Relaxed structures: Sc2Ru3Sn

In Sc2Ru3Sn, a fraction x of the Ru atoms was replaced by Mn. Every composition used one cell of 12 atoms with 6 of these sites, and the atoms and the lattice relaxed.

Sc2Ru3Sn (C2/m), relaxed in r2SCAN:
{"group": "C2/m", "cell": {"a": 7.878, "b": 4.551, "c": 5.432, "beta": 90.02}, "sites": [["Ru", "2a", 0, 0, 0], ["Ru", "4i", 0.1666, 0.5, 0.3324], ["Sc", "4i", 0.1667, 0.5, 0.8304], ["Sn", "2c", 0, 0, 0.5]]}

Sc2Ru3Sn (C2/m), relaxed in PBEsol:
{"group": "C2/m", "cell": {"a": 7.819, "b": 4.516, "c": 5.404, "beta": 90.04}, "sites": [["Ru", "2a", 0, 0, 0], ["Ru", "4i", 0.1666, 0.5, 0.331], ["Sc", "4i", 0.1667, 0.5, 0.8307], ["Sn", "2c", 0, 0, 0.5]]}

Sc2Ru3Sn (C2/m), relaxed in HSE06:
{"group": "C2/m", "cell": {"a": 7.873, "b": 4.547, "c": 5.393, "beta": 90.05}, "sites": [["Ru", "2a", 0, 0, 0], ["Ru", "4i", 0.1666, 0.5, 0.6668], ["Sc", "4i", 0.1667, 0.5, 0.1699], ["Sn", "2c", 0, 0, 0.5]]}

Sc2MnRu2Sn (C2/m), spin-polarized, relaxed in r2SCAN:
{"group": "C2/m", "cell": {"a": 7.927, "b": 4.575, "c": 5.534, "beta": 90.01}, "sites": [["Mn", "2a", 0, 0, 0], ["Ru", "4i", 0.1666, 0.5, 0.6854], ["Sc", "4i", 0.1667, 0.5, 0.1861], ["Sn", "2c", 0, 0, 0.5]]}

Sc2MnRu2Sn (started in C2/m), spin-polarized, relaxed in PBEsol:
{"group": "P-3m1", "cell": {"a": 4.539, "c": 5.407}, "sites": [["Mn", "1a", 0, 0, 0], ["Ru", "2d", "1/3", "2/3", 0.314], ["Sc", "2d", "1/3", "2/3", 0.818], ["Sn", "1b", 0, 0, 0.5]]}

Sc2MnRu2Sn (C2/m), spin-polarized, relaxed in HSE06:
{"group": "C2/m", "cell": {"a": 7.931, "b": 4.577, "c": 5.573, "beta": 90.0}, "sites": [["Mn", "2a", 0, 0, 0], ["Ru", "4i", 0.1666, 0.5, 0.6819], ["Sc", "4i", 0.1667, 0.5, 0.1891], ["Sn", "2c", 0, 0, 0.5]]}

Sc2Mn2RuSn (C2/m), spin-polarized, relaxed in r2SCAN:
{"group": "C2/m", "cell": {"a": 7.925, "b": 4.575, "c": 5.757, "beta": 90.0}, "sites": [["Mn", "4i", 0.1667, 0.5, 0.6767], ["Ru", "2a", 0, 0, 0], ["Sc", "4i", 0.1667, 0.5, 0.1667], ["Sn", "2c", 0, 0, 0.5]]}

Sc2Mn2RuSn (C2/m), spin-polarized, relaxed in PBEsol:
{"group": "C2/m", "cell": {"a": 7.681, "b": 4.436, "c": 5.54, "beta": 90.04}, "sites": [["Mn", "4i", 0.1666, 0.5, 0.6527], ["Ru", "2a", 0, 0, 0], ["Sc", "4i", 0.1667, 0.5, 0.1682], ["Sn", "2c", 0, 0, 0.5]]}

Sc2Mn2RuSn (C2/m), spin-polarized, relaxed in HSE06:
{"group": "C2/m", "cell": {"a": 7.974, "b": 4.606, "c": 5.848, "beta": 90.01}, "sites": [["Mn", "4i", 0.1667, 0.5, 0.6796], ["Ru", "2a", 0, 0, 0], ["Sc", "4i", 0.1667, 0.5, 0.1607], ["Sn", "2c", 0, 0, 0.5]]}

Sc4Mn5RuSn2 (C2/m), spin-polarized, relaxed in PBEsol:
{"group": "C2/m", "cell": {"a": 13.376, "b": 4.424, "c": 7.686, "beta": 125.05}, "sites": [["Mn", "2a", 0, 0, 0], ["Mn", "4i", 0.162, 0.5, 0], ["Mn", "4i", 0.1696, 0, 0.4993], ["Ru", "2d", 0, 0.5, 0.5], ["Sc", "4i", 0.0855, 0.5, 0.2546], ["Sc", "4i", 0.0875, 0, 0.7519], ["Sn", "4i", 0.2487, 0, 0.2455]]}

Sc4Mn5RuSn2 (C2/m), spin-polarized, relaxed in HSE06:
{"group": "C2/m", "cell": {"a": 14.455, "b": 4.688, "c": 8.102, "beta": 124.08}, "sites": [["Mn", "2a", 0, 0, 0], ["Mn", "4i", 0.1636, 0.5, 0.0027], ["Mn", "4i", 0.1702, 0, 0.5002], ["Ru", "2d", 0, 0.5, 0.5], ["Sc", "4i", 0.0744, 0.5, 0.2574], ["Sc", "4i", 0.0766, 0, 0.7336], ["Sn", "4i", 0.2429, 0.5, 0.7464]]}

Sc2Mn3Sn (C2/m), spin-polarized, relaxed in r2SCAN:
{"group": "C2/m", "cell": {"a": 8.094, "b": 4.675, "c": 5.876, "beta": 90.01}, "sites": [["Mn", "2a", 0, 0, 0], ["Mn", "4i", 0.1666, 0.5, 0.6743], ["Sc", "4i", 0.1667, 0.5, 0.1613], ["Sn", "2c", 0, 0, 0.5]]}

Sc2Mn3Sn (C2/m), spin-polarized, relaxed in PBEsol:
{"group": "C2/m", "cell": {"a": 7.667, "b": 4.427, "c": 5.418, "beta": 90.03}, "sites": [["Mn", "2a", 0, 0, 0], ["Mn", "4i", 0.1667, 0.5, 0.6825], ["Sc", "4i", 0.1667, 0.5, 0.1777], ["Sn", "2c", 0, 0, 0.5]]}

Sc2Mn3Sn (C2/m), spin-polarized, relaxed in HSE06:
{"group": "C2/m", "cell": {"a": 8.23, "b": 4.755, "c": 6.091, "beta": 90.01}, "sites": [["Mn", "2a", 0, 0, 0], ["Mn", "4i", 0.1666, 0.5, 0.6709], ["Sc", "4i", 0.1666, 0.5, 0.1527], ["Sn", "2c", 0, 0, 0.5]]}
